Relaxed crystal structures

PbThI6 (P-31c), relaxed in r2SCAN:
{"group": "P-31c", "cell": {"a": 7.748, "c": 14.27}, "sites": [["Th", "2c", "1/3", "2/3", 0.25], ["Pb", "2b", 0, 0, 0], ["I", "12i", 0.3471, 0.3467, 0.1272]]}

Na2ThTe3 (C2/m), relaxed in r2SCAN+rVV10:
{"group": "C2/m", "cell": {"a": 7.865, "b": 13.618, "c": 7.828, "beta": 109.59}, "sites": [["Th", "4g", 0, 0.1673, 0], ["Na", "2b", 0, 0.5, 0], ["Na", "2c", 0, 0, 0.5], ["Na", "4h", 0, 0.3376, 0.5], ["Te", "4i", 0.2355, 0, 0.242], ["Te", "8j", 0.2535, 0.3274, 0.2415]]}

ThTeBr2 (Cmc21), relaxed in r2SCAN+rVV10:
{"group": "Cmc2_1", "cell": {"a": 4.201, "b": 13.355, "c": 9.273}, "sites": [["Th", "4a", 0, 0.2444, 0.247], ["Te", "4a", 0, 0.8611, 0.0616], ["Br", "4a", 0, 0.8532, 0.4351], ["Br", "4a", 0, 0.5886, 0.2366]]}

Na4Th3Te8 (R-3m), relaxed in r2SCAN+rVV10:
{"group": "R-3m", "cell": {"a": 9.039, "c": 21.946}, "sites": [["Th", "9e", 0.5, 0, 0], ["Na", "3a", 0, 0, 0], ["Na", "9d", 0.5, 0, 0.5], ["Te", "6c", 0, 0, 0.2499], ["Te", "18h", 0.1735, 0.8265, 0.08]]}

Li2ThTe3 (C2/m), relaxed in r2SCAN+rVV10:
{"group": "C2/m", "cell": {"a": 7.857, "b": 13.677, "c": 7.343, "beta": 93.67}, "sites": [["Th", "4g", 0, 0.3389, 0], ["Li", "8j", 0.8177, 0.1544, 0.621], ["Te", "4i", 0.3634, 0, 0.2457], ["Te", "8j", 0.8402, 0.1778, 0.2445]]}

Na2ThTe3 (C2/c), relaxed in r2SCAN+rVV10:
{"group": "C2/c", "cell": {"a": 7.887, "b": 13.514, "c": 7.807, "beta": 110.14}, "sites": [["Th", "4e", 0, 0.0875, 0.25], ["Na", "4e", 0, 0.4164, 0.25], ["Na", "4e", 0, 0.7482, 0.25], ["Te", "4d", 0.25, 0.25, 0.5], ["Te", "8f", 0.2632, 0.5778, 0.4974]]}

CaThTe3 (C2/m), relaxed in r2SCAN:
{"group": "C2/m", "cell": {"a": 7.898, "b": 13.466, "c": 7.823, "beta": 110.2}, "sites": [["Th", "4g", 0, 0.1685, 0], ["Ca", "2b", 0, 0.5, 0], ["Ca", "2c", 0, 0, 0.5], ["Te", "4i", 0.2378, 0, 0.2456], ["Te", "8j", 0.2548, 0.3318, 0.2421]]}

Li2ThTe3 (R-3), relaxed in r2SCAN+rVV10:
{"group": "R-3", "cell": {"a": 7.524, "c": 21.546}, "sites": [["Th", "6c", 0, 0, 0.3328], ["Li", "3a", 0, 0, 0], ["Li", "3b", 0, 0, 0.5], ["Li", "6c", 0, 0, 0.1607], ["Te", "18f", 0.335, -0.0005, 0.0867]]}
